Relaxed structures: Fm-3m SrF2(111) on P-3m1 Li2CeP2(0001)

1 cell of SrF2(111) on 1 of Li2CeP2(0001), with [1-10] along [11-20]; the film is strained by +1.4% and +1.4% in the plane and −1.1% along its normal. The learned potential PET-MAD placed the film on the substrate, for up to three pairs of terminations. DFT then relaxed up to 6 Å on each side of the interface, with the rest of the substrate held and the rest of the film rigid, and the same atoms of each slab alone.

The interface (4 Ce, 12 F, 8 Li, 8 P and 6 Sr atoms), relaxed in r2SCAN+rVV10:
38
Lattice="4.1392 0 0 -2.0696 3.5847 0 0 0 57.6" pbc="T T F"
Li 2.075 1.203 6.598
P 0.005 2.396 7.451
Ce 0.007 0.005 8.999
P 2.073 1.197 10.525
Li 0 2.39 11.478
Li 2.07 1.195 13.078
P 0 2.39 14.055
Ce 0 0 15.593
P 2.07 1.195 17.131
Li 0 2.39 18.108
Li 2.07 1.195 19.708
P 0 2.39 20.685
Ce 0 0 22.222
P 2.07 1.195 23.76
Li 0 2.39 24.737
Li 2.07 1.195 26.337
P 0.002 2.389 27.309
Ce -2.067 3.583 28.842
P 2.072 1.193 30.382
Li 0.004 2.387 31.291
F 0.007 2.386 33.096
Sr 2.076 1.191 33.799
F -2.062 3.581 34.604
F 2.078 1.191 36.267
Sr -2.061 3.58 37.073
F 0.009 2.385 37.875
F -2.061 3.58 39.552
Sr 0.009 2.385 40.361
F 2.079 1.19 41.17
F 0.009 2.385 42.847
Sr 2.078 1.191 43.656
F -2.061 3.58 44.466
F 2.078 1.19 46.142
Sr -2.065 3.58 46.954
F 0.01 2.387 47.77
F -2.058 3.58 49.419
Sr 0.009 2.384 50.23
F 2.081 1.192 51.014

The strained slab of Fm-3m SrF2(111) alone (12 F and 6 Sr atoms), relaxed in r2SCAN+rVV10:
18
Lattice="4.1392 0 0 -2.0696 3.5847 0 0 0 32" pbc="T T F"
F 0.02 2.38 6.993
Sr 2.087 1.187 7.778
F -2.051 3.577 8.59
F 2.088 1.187 10.239
Sr -2.053 3.578 11.056
F 0.018 2.384 11.868
F -2.052 3.579 13.545
Sr 0.017 2.384 14.354
F 2.087 1.189 15.164
F 0.017 2.384 16.84
Sr 2.087 1.189 17.649
F -2.052 3.579 18.459
F 2.087 1.189 20.135
Sr -2.056 3.579 20.947
F 0.018 2.385 21.763
F -2.05 3.578 23.412
Sr 0.018 2.382 24.224
F 2.09 1.191 25.007
